Relaxed point defects in Cd2Zn2Te3Se (C2)

Each is one defect in a periodic cell, named by the atoms that it adds and removes. Nearby atoms may have rearranged, and its site needn't be the most stable one. Unless it was free, the lattice is the bulk crystal's, which may come from another functional.

One interstitial Li atom (Cd16LiSe8Te24Zn16), relaxed in r2SCAN with the lattice free:
65
Lattice="0.0142 12.5649 -0.0156 11.0093 -6.2769 5.6228 16.5995 -12.5391 -5.5707" pbc="T T T"
Li 14.494 -9.55 -4.856
Cd 14.577 -6.22 -4.813
Cd 14.573 -0.122 -4.827
Te 19.316 -11.08 -4.051
Te 12.394 -7.926 -4.058
Te 12.378 -1.677 -4.056
Te 19.314 -4.788 -4.039
Zn 10.294 -0.143 -3.458
Zn 17.262 -9.562 -3.415
Zn 17.21 -3.286 -3.448
Se 15.208 -10.905 -2.81
Se 15.227 -4.618 -2.784
Zn 20.128 -12.705 -2.125
Zn 20.14 -6.427 -2.128
Zn 13.23 -3.295 -2.139
Zn 13.206 3.003 -2.084
Te 18.048 -7.93 -1.507
Te 11.14 -4.81 -1.534
Te 18.052 -1.652 -1.542
Te 11.129 1.482 -1.537
Cd 22.776 -9.426 -0.765
Cd 15.878 -6.273 -0.768
Cd 8.972 -3.151 -0.787
Cd 22.702 -3.135 -0.808
Cd 8.962 3.139 -0.782
Cd 15.885 -0.039 -0.744
Te 20.718 -11.233 0.01
Te 13.825 -8.083 0.02
Te 20.71 -4.957 0.019
Te 13.811 -1.823 0
Te 6.922 1.315 -0.007
Te 0.08 4.482 -0.02
Te 6.925 7.606 -0.019
Cd 18.67 -9.42 0.811
Cd 11.755 -6.287 0.793
Cd 18.654 -3.135 0.787
Cd 11.76 -0.013 0.777
Cd 4.871 3.128 0.768
Cd 4.863 9.414 0.751
Te 9.603 -1.672 1.539
Te 16.518 1.488 1.538
Te 9.612 4.623 1.538
Te 16.509 -4.799 1.554
Zn 14.411 -3.29 2.141
Zn 7.507 -0.158 2.129
Zn 14.42 2.999 2.137
Zn 7.484 6.089 2.081
Zn 21.24 -12.661 2.175
Se 19.331 -7.77 2.823
Se 12.43 -4.636 2.803
Se 5.516 -1.496 2.779
Se 19.329 -1.494 2.809
Se 12.426 1.661 2.77
Se 5.523 4.773 2.794
Zn 10.464 -3.289 3.439
Zn 10.439 2.984 3.448
Zn 17.344 -6.429 3.473
Zn 17.345 -0.146 3.46
Te 8.347 1.472 4.047
Te 15.251 -7.945 4.069
Te 15.258 -1.669 4.064
Te 8.357 7.747 4.058
Cd 13.089 -6.287 4.814
Cd 13.174 0.079 4.778
Te 11.073 4.433 5.585
